Relaxed point defects in In7Ga5O18 (Cm)

Each is one defect in a periodic cell, named by the atoms that it adds and removes. Nearby atoms may have rearranged, and its site needn't be the most stable one. Unless it was free, the lattice is the bulk crystal's, which may come from another functional.

One O vacancy (Ga15In21O53, charge +2), loosely relaxed in r2SCAN:
89
Lattice="0 9.7743 0 -7.7672 4.8871 5.943 11.7951 0 5.9211" pbc="T T T"
Ga -1.401 3.275 1.26
Ga -1.404 6.497 1.259
Ga -1.458 9.774 1.25
O -0.489 1.611 1.487
O -0.466 4.887 1.526
O -0.493 8.16 1.489
In 1.66 4.888 1.838
In 1.58 1.757 1.91
In 1.578 8.015 1.91
O 3.707 1.609 2.511
O 3.705 8.164 2.508
O -2.72 3.249 2.583
O 3.781 4.885 2.554
O -2.72 6.524 2.584
O -2.757 9.775 2.595
O 1.545 9.774 3.09
O 1.524 3.298 3.409
O 1.522 6.477 3.41
In 3.637 3.224 4.061
In -2.885 4.887 4.117
In 3.636 6.55 4.058
In -2.906 8.11 4.115
In 3.666 9.773 4.079
In -2.905 11.439 4.116
O 5.708 3.099 4.407
O 5.708 6.676 4.407
O -0.789 7.962 4.418
O 5.776 9.775 4.389
O -0.787 11.591 4.417
O -0.754 4.889 4.488
In 6.674 4.888 4.624
In 0.103 9.776 4.64
Ga 6.693 1.573 4.694
Ga 6.693 8.201 4.693
Ga 0.199 3.334 4.756
Ga 0.196 6.445 4.757
O 3.336 4.888 5.329
O -3.292 6.492 5.441
O 3.305 8.155 5.412
O -3.097 9.774 5.401
O 9.806 9.775 5.424
O 3.308 11.393 5.414
O -3.294 13.057 5.44
O 9.782 3.322 5.452
O 9.778 6.45 5.451
O 7.241 1.588 6.443
O 7.244 8.186 6.442
O 0.795 3.309 6.5
O 7.34 4.887 6.505
O 0.795 6.465 6.499
O -5.759 8.136 6.48
O 0.835 9.774 6.509
O -5.757 11.412 6.48
Ga 3.775 4.89 7.057
Ga -2.672 6.523 7.168
Ga 3.854 8.132 7.179
Ga -2.644 9.77 7.178
Ga 3.852 11.418 7.183
Ga -2.672 13.019 7.166
O -1.783 4.884 7.436
O -1.735 8.135 7.437
O 4.746 9.774 7.437
O -1.735 11.407 7.436
O 4.772 3.325 7.517
O 4.774 6.453 7.512
In 7.015 3.233 7.705
In 7.015 6.541 7.705
In 0.333 4.887 7.828
In 0.438 8.131 7.752
In 6.88 9.774 7.8
In 0.437 11.415 7.751
O 2.546 8.11 8.522
O 2.545 11.439 8.525
O 2.718 4.889 8.635
O 6.882 4.887 9.167
O 0.401 9.773 9.192
O 0.274 6.497 9.317
O 6.79 8.126 9.292
O 6.791 11.423 9.293
O 0.273 13.05 9.316
In 4.917 4.886 9.636
In 2.469 9.773 10.01
In 2.302 6.577 10.123
In 2.301 12.971 10.125
O 4.585 9.776 10.403
O 4.434 6.64 10.523
O 4.433 12.912 10.528
Ga 5.48 8.156 10.632
Ga 5.481 11.395 10.632

One O vacancy (Ga15In21O53, charge +1, atomic moments summing to 0.6 μB), loosely relaxed in r2SCAN:
89
Lattice="0 9.7743 0 -7.7672 4.8871 5.943 11.7951 0 5.9211" pbc="T T T"
Ga -1.4 3.269 1.268
Ga -1.404 6.504 1.267
Ga -1.451 9.774 1.255
O -0.516 1.615 1.509
O -0.482 4.887 1.513
O -0.52 8.156 1.51
In 1.636 1.612 1.772
In 1.646 4.887 1.843
In 1.636 8.161 1.769
O 3.756 1.605 2.535
O 3.758 8.167 2.536
O -2.731 3.256 2.588
O 3.783 4.885 2.558
O -2.733 6.517 2.589
O -2.772 9.774 2.595
O 1.598 9.775 3.249
O 1.521 3.241 3.349
O 1.521 6.534 3.349
In 3.61 3.214 4.043
In 3.61 6.558 4.041
In -2.871 4.888 4.128
In -2.909 8.109 4.118
In 3.65 9.773 4.112
In -2.91 11.439 4.119
O 5.695 3.102 4.417
O 5.695 6.672 4.42
O 5.774 9.774 4.395
O -0.724 4.889 4.464
O -0.812 7.961 4.457
O -0.813 11.592 4.457
In 6.66 4.886 4.62
Ga 6.682 1.577 4.688
Ga 0.223 3.319 4.714
Ga 0.223 6.461 4.714
Ga 6.681 8.197 4.688
In 0.091 9.777 4.656
O 3.333 4.887 5.33
O -3.281 6.492 5.445
O 3.326 8.138 5.44
O -3.102 9.774 5.405
O 9.8 9.775 5.422
O 3.329 11.41 5.442
O -3.286 13.058 5.445
O 9.762 3.32 5.459
O 9.758 6.452 5.459
O 7.234 1.592 6.439
O 7.237 8.181 6.438
O 0.806 3.302 6.475
O 7.329 4.887 6.504
O 0.805 6.473 6.475
O -5.754 8.152 6.467
O 0.836 9.775 6.524
O -5.751 11.394 6.466
Ga 3.784 4.89 7.06
Ga -2.661 6.52 7.174
Ga 3.861 8.127 7.199
Ga -2.649 9.771 7.182
Ga 3.862 11.424 7.204
Ga -2.661 13.024 7.173
O -1.752 4.885 7.416
O -1.729 8.141 7.443
O -1.73 11.403 7.442
O 4.778 3.33 7.536
O 4.778 6.448 7.532
O 4.751 9.774 7.452
In 7.011 3.238 7.71
In 7.01 6.536 7.711
In 0.437 8.131 7.744
In 0.437 11.418 7.744
In 0.357 4.888 7.799
In 6.886 9.774 7.794
O 2.539 8.112 8.527
O 2.539 11.439 8.53
O 2.704 4.888 8.627
O 6.88 4.886 9.178
O 0.394 9.774 9.198
O 0.264 6.496 9.308
O 6.785 8.125 9.289
O 6.785 11.422 9.289
O 0.263 13.053 9.307
In 4.93 4.884 9.699
In 2.451 9.774 10.02
In 2.286 6.578 10.122
In 2.284 12.97 10.125
O 4.567 9.774 10.387
O 4.408 6.664 10.504
O 4.406 12.883 10.51
Ga 5.477 8.166 10.635
Ga 5.478 11.383 10.635

One Ga vacancy (Ga14In21O54, charge -3), loosely relaxed in r2SCAN:
89
Lattice="0 9.7743 0 -7.7672 4.8871 5.943 11.7951 0 5.9211" pbc="T T T"
Ga -1.415 6.511 1.225
Ga -1.39 9.787 1.246
Ga -1.436 3.271 1.26
O -0.494 1.644 1.459
O -0.512 4.893 1.52
O -0.492 8.145 1.451
In 1.647 1.674 1.772
In 1.63 4.884 1.821
In 1.648 8.137 1.812
O 3.771 1.668 2.544
O 3.721 8.147 2.512
O -2.685 3.206 2.636
O 3.74 4.906 2.576
O -2.691 6.535 2.6
O -2.727 9.761 2.551
O 1.57 9.856 3.112
O 1.498 3.261 3.345
O 1.437 6.451 3.307
In 3.593 3.259 4.078
In -2.828 4.865 4.098
In -2.828 8.135 4.105
In 3.636 9.79 4.07
In -2.768 11.376 4.128
In 3.47 6.646 4.225
O 5.607 6.829 4.269
O -0.738 7.989 4.384
O -0.667 11.384 4.442
O 5.679 3.205 4.519
O -0.713 4.811 4.465
O 5.73 9.859 4.485
Ga 0.202 3.2 4.731
Ga 0.179 6.423 4.711
Ga 6.675 1.67 4.77
Ga 6.645 8.273 4.752
In 0.528 9.583 4.8
In 6.483 5.078 5.004
O 2.603 8.321 5.105
O 10.131 9.793 5.337
O 9.889 3.26 5.443
O 3.149 4.879 5.373
O -3.166 6.495 5.424
O 9.859 6.516 5.394
O -3.169 9.745 5.433
O 3.163 11.412 5.398
O -3.184 13.021 5.414
O 7.341 8.15 6.443
O -5.819 8.166 6.398
O -5.79 11.393 6.442
O 7.396 1.636 6.456
O 0.655 3.247 6.518
O -5.713 4.895 6.487
O 0.561 6.519 6.503
O 7.699 4.819 6.627
O 0.548 9.808 6.75
O 5.203 5.981 6.855
Ga 3.844 4.808 7.107
Ga -2.647 6.515 7.187
Ga -2.673 9.772 7.215
Ga 3.828 11.334 7.157
Ga -2.709 13.028 7.182
O 4.772 3.198 7.379
O 4.88 9.929 7.442
O -1.807 11.414 7.404
O -1.795 4.869 7.482
O -1.78 8.143 7.494
In 6.939 3.23 7.79
In 0.366 4.897 7.791
In 6.985 6.502 7.794
In 6.873 9.782 7.761
In 0.374 8.144 7.94
In 0.282 11.454 7.933
O 2.54 4.889 8.458
O 2.457 11.434 8.482
O 2.333 8.163 8.641
O 6.916 4.86 9.263
O 6.862 8.142 9.299
O 6.894 11.399 9.343
O 0.202 6.443 9.37
O 0.177 9.885 9.428
O 0.251 13.126 9.383
In 2.375 6.587 9.982
In 2.358 9.758 9.998
In 2.384 13.001 9.992
O 4.527 6.686 10.096
O 4.494 12.832 10.254
O 4.536 9.788 10.379
Ga 5.453 8.207 10.54
In 5.326 4.88 10.564
Ga 5.507 11.337 10.593

One Ga vacancy (Ga14In21O54, charge -2, atomic moments summing to 0.8 μB), loosely relaxed in r2SCAN:
89
Lattice="0 9.7743 0 -7.7672 4.8871 5.943 11.7951 0 5.9211" pbc="T T T"
Ga -1.425 6.51 1.229
Ga -1.385 9.786 1.246
Ga -1.436 3.264 1.266
O -0.489 1.639 1.478
O -0.514 4.893 1.509
O -0.496 8.141 1.46
In 1.643 1.672 1.787
In 1.618 4.883 1.834
In 1.64 8.128 1.814
O 3.772 1.67 2.537
O 3.725 8.137 2.514
O -2.693 3.208 2.637
O 3.736 4.9 2.572
O -2.697 6.539 2.603
O -2.717 9.765 2.558
O 1.584 9.832 3.161
O 1.459 6.471 3.327
O 1.501 3.258 3.352
In 3.654 9.789 4.029
In 3.601 3.248 4.075
In -2.826 4.871 4.098
In -2.835 8.133 4.106
In -2.801 11.391 4.127
In 3.52 6.595 4.187
O 5.638 6.815 4.256
O -0.742 8.012 4.394
O -0.702 11.447 4.436
O 5.682 3.198 4.517
O -0.708 4.845 4.466
O 5.719 9.851 4.566
Ga 0.205 3.241 4.738
Ga 0.189 6.455 4.721
Ga 6.659 8.263 4.748
Ga 6.685 1.669 4.766
In 0.411 9.68 4.786
In 6.498 5.063 5.004
O 2.713 8.283 5.124
O 10.129 9.799 5.34
O 9.894 3.246 5.447
O 3.15 4.861 5.368
O -3.173 6.498 5.426
O 9.855 6.517 5.396
O -3.172 9.752 5.423
O 3.177 11.385 5.387
O -3.203 13.034 5.417
O -5.848 8.172 6.399
O -5.806 11.38 6.441
O 7.351 1.619 6.475
O 0.663 3.25 6.521
O -5.725 4.895 6.513
O 0.577 6.528 6.509
O 7.32 8.149 6.455
O 7.713 4.813 6.628
O 0.651 9.824 6.731
O 5.212 5.955 6.84
Ga 3.844 4.796 7.103
Ga 3.762 11.364 7.15
Ga -2.638 6.523 7.181
Ga -2.684 9.772 7.206
Ga -2.703 13.031 7.177
O 4.762 3.17 7.375
O 4.819 9.883 7.449
O -1.806 11.409 7.389
O -1.797 4.873 7.508
O -1.769 8.155 7.478
In 6.936 3.236 7.793
In 0.373 4.902 7.792
In 6.98 6.49 7.798
In 6.918 9.769 7.775
In 0.385 8.156 7.923
In 0.275 11.452 7.931
O 2.545 4.885 8.457
O 2.455 11.43 8.495
O 2.345 8.171 8.637
O 6.912 4.855 9.267
O 6.856 8.151 9.29
O 6.869 11.382 9.322
O 0.207 6.448 9.37
O 0.175 9.875 9.412
O 0.256 13.128 9.382
In 2.386 6.585 9.971
In 2.332 9.751 10.017
In 2.386 13.007 10.001
O 4.535 6.682 10.082
O 4.548 9.79 10.262
O 4.494 12.838 10.255
Ga 5.45 8.203 10.54
In 5.331 4.883 10.58
Ga 5.496 11.341 10.595

One In vacancy (Ga15In20O54, charge -3), loosely relaxed in r2SCAN:
89
Lattice="0 9.7743 0 -7.7672 4.8871 5.943 11.7951 0 5.9211" pbc="T T T"
Ga -1.43 3.274 1.22
Ga -1.429 6.497 1.22
Ga -1.276 9.772 1.312
O -0.487 1.687 1.411
O -0.488 8.083 1.412
O -0.516 4.884 1.476
In 1.681 1.64 1.765
In 1.681 8.13 1.765
In 1.651 4.885 1.882
O 3.677 1.794 2.418
O 3.675 7.978 2.418
O -2.72 3.236 2.58
O 3.768 4.886 2.582
O -2.72 6.534 2.58
O -2.665 9.772 2.573
O 1.188 9.771 2.925
O 1.482 3.301 3.374
O 1.481 6.47 3.373
In 3.553 3.085 4.083
In -2.835 4.886 4.102
In 3.554 6.682 4.081
In -2.637 8.169 4.125
In -2.638 11.378 4.126
O 5.649 3.021 4.447
O 5.651 6.745 4.448
O -0.716 4.888 4.465
O -0.573 8.141 4.546
O 5.793 9.77 4.472
O -0.575 11.41 4.545
Ga 0.192 3.269 4.75
In 6.431 4.882 4.709
Ga 6.669 1.525 4.751
Ga 0.193 6.507 4.75
Ga 6.67 8.24 4.751
In 1.224 9.775 4.879
O 3.516 4.883 5.318
O 9.774 3.284 5.401
O -3.145 6.538 5.381
O 9.777 6.486 5.401
O -3.187 9.773 5.407
O 10.15 9.772 5.385
O -3.144 13.01 5.382
O 2.86 8.153 5.46
O 2.861 11.381 5.457
O -5.64 4.885 6.425
O -5.841 8.201 6.43
O -5.843 11.342 6.431
O 7.297 1.61 6.493
O 0.69 3.31 6.54
O 0.689 6.46 6.541
O 7.298 8.155 6.493
O 7.216 4.882 6.573
O 0.787 9.772 6.781
Ga 3.823 4.88 7.125
Ga 3.717 8.168 7.081
Ga 3.716 11.368 7.081
Ga -2.724 6.521 7.184
Ga -2.701 9.775 7.187
Ga -2.725 13.029 7.185
O 4.719 3.206 7.353
O -1.811 4.887 7.425
O 4.718 6.554 7.356
O 4.7 9.768 7.368
O -1.779 8.146 7.452
O -1.78 11.402 7.453
In 6.907 3.218 7.807
In 6.907 6.547 7.805
In 0.319 8.102 7.844
In 6.896 9.769 7.801
In 0.318 11.442 7.843
In 0.3 4.885 7.851
O 2.541 4.882 8.501
O 2.48 8.133 8.518
O 2.48 11.409 8.517
O 6.876 4.884 9.225
O 6.856 8.173 9.306
O 0.244 9.771 9.335
O 6.858 11.368 9.307
O 0.278 6.493 9.378
O 0.277 13.049 9.378
In 2.38 6.547 10.026
In 2.358 9.771 9.999
In 2.381 12.995 10.025
O 4.486 6.723 10.249
O 4.488 12.82 10.248
O 4.523 9.771 10.282
In 5.306 4.885 10.552
Ga 5.496 8.221 10.588
Ga 5.497 11.319 10.589

One interstitial O atom (Ga15In21O55, charge -2), loosely relaxed in r2SCAN:
91
Lattice="0 9.7743 0 -7.7672 4.8871 5.943 11.7951 0 5.9211" pbc="T T T"
O 0.904 3.168 0.78
Ga -1.094 3.268 1.16
Ga -1.486 6.531 1.234
O -0.551 8.142 1.389
O -0.688 1.43 1.581
O -0.526 5.041 1.672
In 1.727 4.867 1.755
In 1.554 8.131 1.939
In 1.419 1.579 2.087
O -2.628 3.287 2.452
O 3.751 8.152 2.545
O -2.858 9.701 2.534
O 3.694 1.609 2.552
O 3.823 4.902 2.601
O -2.811 6.56 2.557
O 1.626 3.339 3.436
O 1.58 6.463 3.395
O 1.515 9.695 3.455
In -2.714 11.477 3.905
In -2.744 4.866 3.991
In 3.69 3.226 4.052
In 3.66 6.537 4.055
In 3.638 9.76 4.077
O -0.811 7.837 4.244
In -2.994 8.114 4.191
O -0.586 11.655 4.212
O 5.78 3.076 4.345
O 5.749 6.706 4.369
O 5.792 9.779 4.427
O -0.684 4.863 4.569
Ga 6.752 1.56 4.708
In 6.625 4.901 4.681
Ga 0.244 6.443 4.708
Ga 6.735 8.212 4.714
Ga 0.317 3.337 4.769
In -0.124 9.713 4.785
Ga -6.14 8.273 4.962
O -2.295 9.855 5.186
O 9.823 9.761 5.31
O -3.173 13.007 5.338
O 9.91 3.285 5.395
O 3.508 4.875 5.387
O -3.282 6.377 5.382
O 9.799 6.489 5.376
O 3.321 8.142 5.409
O 3.323 11.393 5.402
O -4.56 8.927 6.014
O 7.236 1.585 6.471
O 0.781 3.247 6.537
O 0.754 6.502 6.486
O 7.227 8.16 6.472
O -5.767 11.492 6.507
O 7.267 4.907 6.568
O 0.77 9.747 6.591
O -5.757 4.931 6.715
Ga -2.904 9.647 6.961
Ga -2.762 6.448 7.146
Ga 10.217 9.679 7.104
Ga -2.709 12.976 7.126
Ga 3.888 4.863 7.18
Ga 3.839 8.127 7.164
Ga 3.843 11.408 7.157
O 4.806 3.235 7.413
O -1.794 4.845 7.444
O 4.765 6.507 7.409
O -1.83 8.076 7.351
O 4.729 9.768 7.436
O -1.843 11.334 7.399
In 6.997 3.234 7.768
In 0.36 4.887 7.8
In 6.886 6.535 7.828
In 0.332 8.113 7.813
In 6.842 9.759 7.829
In 0.307 11.383 7.808
O 2.551 4.883 8.489
O 2.524 8.125 8.487
O 2.524 11.404 8.484
O 6.924 4.834 9.235
O 0.316 6.492 9.326
O 6.761 8.135 9.308
O 0.377 9.753 9.263
O 6.875 11.411 9.322
O 0.282 13.036 9.312
In 2.497 6.548 10.022
In 2.503 9.768 10
In 2.422 12.994 9.995
O 4.616 6.718 10.317
O 4.529 12.919 10.326
O 4.636 9.813 10.4
In 5.514 4.923 10.71
Ga 5.542 11.405 10.66

One interstitial O atom (Ga15In21O55, charge -1, atomic moments summing to 0.9 μB), loosely relaxed in r2SCAN:
91
Lattice="0 9.7743 0 -7.7672 4.8871 5.943 11.7951 0 5.9211" pbc="T T T"
O 1.187 3.166 0.712
Ga -1.201 3.263 1.194
Ga -1.458 6.52 1.229
Ga -1.516 9.717 1.2
O -0.539 8.142 1.424
O -0.607 1.503 1.543
O -0.511 4.977 1.607
In 1.69 4.902 1.809
In 1.576 8.137 1.933
In 1.504 1.575 2.053
O -2.665 3.273 2.483
O -2.785 6.524 2.546
O -2.81 9.727 2.541
O 3.712 1.619 2.557
O 3.801 4.891 2.588
O 3.751 8.145 2.564
O 1.593 3.32 3.434
O 1.566 6.473 3.405
O 1.507 9.713 3.443
In -2.782 4.859 4.029
In -2.791 11.474 3.961
In 3.665 3.221 4.082
In 3.65 6.538 4.081
In -2.951 8.074 4.12
In 3.631 9.759 4.097
O -0.81 7.859 4.271
O -0.683 11.647 4.273
O 5.757 3.079 4.36
O 5.74 6.69 4.379
O 5.786 9.774 4.43
O -0.699 4.869 4.523
Ga 6.737 1.562 4.705
In 6.636 4.89 4.686
Ga 0.233 6.444 4.723
Ga 6.726 8.202 4.706
Ga 0.277 3.328 4.763
Ga -6.217 8.252 4.816
In -0.138 9.731 4.773
O -2.448 9.817 5.247
O 9.87 9.769 5.335
O 9.921 3.279 5.397
O 3.461 4.875 5.391
O -3.276 6.412 5.396
O 9.813 6.49 5.383
O 3.301 8.143 5.42
O 3.304 11.385 5.414
O -3.213 13.013 5.376
O -4.592 8.959 5.941
O 7.25 1.596 6.464
O 0.767 3.254 6.523
O 0.747 6.495 6.489
O 7.251 8.152 6.458
O -5.789 11.473 6.508
O 7.307 4.887 6.562
O 0.739 9.751 6.581
O -5.735 4.91 6.685
Ga -2.762 9.695 7.094
Ga 3.874 4.865 7.179
Ga -2.738 6.458 7.158
Ga 3.851 8.126 7.166
Ga 3.851 11.401 7.163
Ga -2.711 12.993 7.151
O 4.799 3.239 7.407
O -1.785 4.852 7.439
O 4.776 6.501 7.389
O -1.797 8.08 7.388
O 4.749 9.764 7.426
O -1.805 11.361 7.424
In 6.968 3.233 7.773
In 0.364 4.882 7.805
In 6.9 6.52 7.793
In 0.369 8.112 7.812
In 6.872 9.76 7.791
In 0.353 11.394 7.809
O 2.543 4.88 8.492
O 2.531 8.127 8.487
O 2.529 11.406 8.486
O 6.915 4.846 9.233
O 0.308 6.493 9.33
O 6.791 8.134 9.274
O 0.381 9.754 9.261
O 6.858 11.392 9.324
O 0.285 13.037 9.318
In 2.465 6.542 10.015
In 2.483 9.772 10.002
In 2.415 12.999 10.006
O 4.581 6.701 10.264
O 4.52 12.912 10.321
O 4.609 9.815 10.365
In 5.489 4.918 10.694
Ga 5.521 11.399 10.66

One interstitial Ga atom (Ga16In21O54, charge +3), loosely relaxed in r2SCAN:
91
Lattice="0 9.7743 0 -7.7672 4.8871 5.943 11.7951 0 5.9211" pbc="T T T"
Ga -1.471 3.206 1.13
Ga -1.47 6.569 1.129
Ga -1.433 9.774 1.259
O -0.5 1.629 1.441
O -0.499 8.146 1.439
O -0.668 4.887 1.688
In 1.626 1.671 1.869
In 1.629 4.888 1.86
In 1.626 8.103 1.868
O 3.756 1.601 2.497
O -2.766 3.206 2.53
O 3.776 4.887 2.546
O -2.765 6.571 2.529
O 3.756 8.173 2.497
O -2.743 9.774 2.565
O 1.539 9.774 3.217
O 1.574 3.264 3.363
O 1.575 6.511 3.364
In -2.134 4.889 3.59
In 3.688 3.239 4.069
In 3.687 6.535 4.069
In -2.881 8.114 4.087
In 3.649 9.774 4.064
In -2.881 11.437 4.087
O 5.765 3.136 4.384
O 5.764 6.641 4.384
O -0.787 7.907 4.396
O -0.787 11.642 4.398
O 5.759 9.777 4.482
Ga 6.681 1.584 4.745
O -0.452 4.887 4.675
Ga 6.679 8.194 4.745
In 0.054 9.774 4.665
Ga 0.4 3.237 4.806
In 6.76 4.889 4.815
Ga 0.4 6.537 4.806
Ga -4.366 4.889 5.27
O 10.246 9.777 5.321
O 9.696 3.322 5.363
O 3.308 4.886 5.354
O -3.191 6.313 5.39
O 9.693 6.454 5.363
O 3.256 8.157 5.363
O -3.067 9.776 5.366
O 3.255 11.39 5.363
O -3.19 13.238 5.388
O -5.816 4.887 6.369
O 7.264 1.636 6.495
O -5.771 8.149 6.485
O 7.262 8.139 6.496
O 0.731 9.775 6.539
O -5.772 11.399 6.485
O 0.86 3.237 6.558
O 0.861 6.539 6.557
O 7.291 4.887 6.752
Ga 3.797 4.882 7.118
Ga 3.799 8.143 7.123
Ga 3.799 11.397 7.123
Ga -2.606 6.504 7.222
Ga -2.684 9.774 7.17
Ga -2.607 13.045 7.221
O -1.765 8.137 7.348
O -1.766 11.412 7.348
O 4.725 3.255 7.37
O 4.726 6.51 7.369
O -1.713 4.887 7.468
O 4.721 9.77 7.459
In 0.414 4.89 7.792
In 0.357 8.157 7.803
In 6.867 9.775 7.764
In 0.356 11.392 7.802
In 6.809 3.223 7.874
In 6.809 6.549 7.875
O 2.572 4.887 8.548
O 2.483 8.168 8.452
O 2.482 11.382 8.451
O 0.345 9.775 9.243
O 0.227 6.484 9.328
O 0.226 13.067 9.328
O 6.823 8.165 9.353
O 6.823 11.384 9.353
O 6.656 4.888 9.498
In 2.458 9.775 9.933
In 2.26 6.615 9.96
In 2.261 12.936 9.962
O 4.37 6.834 10.235
O 4.368 12.715 10.237
In 4.682 4.886 10.544
O 4.516 9.776 10.494
Ga 5.471 8.216 10.657
Ga 5.471 11.335 10.657

One interstitial Ga atom (Ga16In21O54, charge +1), loosely relaxed in r2SCAN:
91
Lattice="0 9.7743 0 -7.7672 4.8871 5.943 11.7951 0 5.9211" pbc="T T T"
Ga -1.402 6.521 1.233
Ga -1.398 9.744 1.244
O -0.323 1.508 1.437
Ga -0.909 3.238 1.354
O -0.454 8.135 1.38
O -0.364 4.972 1.51
In 1.784 1.605 1.89
In 1.749 4.917 1.88
In 1.649 8.129 1.886
O -2.554 3.233 2.392
O -2.75 6.492 2.531
O 3.795 8.117 2.544
O -2.741 9.794 2.536
O 3.829 1.656 2.567
O 3.812 4.877 2.568
O 1.633 9.743 3.304
O 1.502 3.27 3.356
O 1.535 6.521 3.379
In 3.699 9.74 4.035
In 3.56 3.228 4.124
In -2.832 4.9 4.081
In 3.614 6.568 4.074
In -2.863 8.122 4.083
In -2.856 11.407 4.069
O -0.762 8.003 4.338
O -0.767 11.558 4.338
O 5.645 3.09 4.359
O -0.718 4.887 4.432
O 5.699 6.704 4.417
O 5.786 9.767 4.503
Ga 6.648 1.593 4.651
Ga 0.203 3.304 4.73
In 6.54 4.897 4.669
Ga 0.204 6.473 4.709
Ga 6.737 8.19 4.727
In 0.189 9.785 4.733
O 3.209 4.931 5.32
O 3.102 11.312 5.319
O -3.19 13.037 5.348
O -3.23 6.514 5.404
O 9.827 6.472 5.4
O 3.253 8.172 5.411
O -3.145 9.767 5.382
O 9.965 9.784 5.371
O 9.855 3.265 5.574
O 7.224 1.769 6.471
O 0.724 3.258 6.484
O 0.716 6.504 6.475
O 7.269 8.14 6.483
O -5.906 8.151 6.498
O -5.703 11.419 6.494
Ga 8.359 3.23 6.642
O -5.54 4.849 6.612
O 0.823 9.796 6.626
O 7.171 4.638 6.656
Ga 3.652 4.956 7.083
Ga -2.655 6.527 7.147
Ga 3.848 8.135 7.146
Ga 3.622 11.298 7.059
Ga -2.698 13.023 7.123
O 4.432 3.235 7.151
Ga -2.661 9.763 7.156
O -1.792 4.877 7.438
O 4.747 6.474 7.358
O -1.729 8.15 7.381
O 4.727 9.798 7.403
O -1.769 11.4 7.393
In 0.324 4.884 7.777
In 6.896 6.521 7.807
In 0.391 8.13 7.79
In 6.887 9.769 7.771
In 0.329 11.422 7.832
In 6.118 3.245 8.273
O 2.451 4.897 8.497
O 2.53 8.136 8.513
O 2.46 11.408 8.505
O 6.854 4.927 9.315
O 0.268 6.523 9.344
O 6.817 8.165 9.309
O 0.346 9.737 9.311
O 6.81 11.327 9.347
O 0.27 13.052 9.33
In 2.377 6.518 9.97
In 2.44 9.789 9.967
In 2.386 13.003 10.017
O 4.618 12.894 10.098
O 4.447 6.74 10.29
O 4.533 9.783 10.39
Ga 5.495 8.218 10.63
Ga 5.484 11.326 10.72
In 5.349 4.981 10.783

One interstitial Ga atom (Ga16In21O54, charge +2, atomic moments summing to 0.7 μB), loosely relaxed in r2SCAN:
91
Lattice="0 9.7743 0 -7.7672 4.8871 5.943 11.7951 0 5.9211" pbc="T T T"
Ga -1.403 6.52 1.233
Ga -1.402 9.743 1.244
O -0.331 1.506 1.439
Ga -0.9 3.236 1.354
O -0.462 8.135 1.384
O -0.372 4.971 1.51
In 1.777 1.605 1.898
In 1.745 4.919 1.883
In 1.644 8.125 1.892
O -2.557 3.23 2.387
O -2.758 6.487 2.527
O 3.793 8.118 2.544
O -2.752 9.796 2.529
O 3.827 1.655 2.566
O 3.813 4.877 2.568
O 1.632 9.742 3.309
O 1.497 3.271 3.357
O 1.533 6.519 3.383
In 3.701 9.739 4.035
In 3.56 3.226 4.114
In -2.829 4.9 4.081
In 3.614 6.571 4.072
In -2.863 8.123 4.083
In -2.853 11.407 4.069
O -0.765 8.006 4.341
O -0.768 11.556 4.34
O 5.648 3.088 4.363
O -0.721 4.888 4.434
O 5.704 6.706 4.426
O 5.791 9.767 4.511
Ga 6.647 1.591 4.648
Ga 0.2 3.304 4.734
In 6.526 4.897 4.657
Ga 0.202 6.474 4.715
Ga 6.741 8.192 4.727
In 0.191 9.785 4.743
O 3.231 4.929 5.316
O 3.112 11.315 5.317
O -3.2 13.038 5.341
O -3.243 6.512 5.398
O 9.835 6.475 5.398
O 3.265 8.172 5.417
O -3.161 9.769 5.377
O 9.979 9.784 5.367
O 9.856 3.264 5.572
O 7.226 1.778 6.47
O 0.727 3.257 6.488
O 0.72 6.503 6.482
O -5.939 8.149 6.5
O 7.266 8.139 6.486
O -5.713 11.42 6.492
Ga 8.369 3.228 6.644
O 7.171 4.626 6.643
O -5.551 4.847 6.618
O 0.831 9.796 6.636
Ga 3.648 4.956 7.081
Ga -2.658 6.527 7.142
Ga 3.857 8.135 7.15
Ga -2.664 9.763 7.15
Ga 3.62 11.298 7.057
Ga -2.701 13.023 7.12
O 4.436 3.235 7.155
O -1.794 4.877 7.435
O 4.755 6.467 7.363
O -1.729 8.15 7.379
O 4.734 9.803 7.406
O -1.77 11.399 7.391
In 0.32 4.884 7.778
In 6.9 6.517 7.804
In 0.391 8.13 7.794
In 6.889 9.769 7.772
In 0.328 11.423 7.835
In 6.116 3.248 8.269
O 2.456 4.896 8.498
O 2.541 8.137 8.518
O 2.465 11.409 8.506
O 6.847 4.922 9.302
O 6.814 8.164 9.304
O 0.349 9.734 9.323
O 6.804 11.338 9.335
O 0.276 13.054 9.334
O 0.276 6.527 9.355
In 2.384 6.517 9.967
In 2.443 9.791 9.966
In 2.39 13.004 10.015
O 4.625 12.905 10.093
O 4.455 6.734 10.284
O 4.536 9.786 10.382
Ga 5.495 8.219 10.627
Ga 5.481 11.331 10.719
In 5.357 4.983 10.787
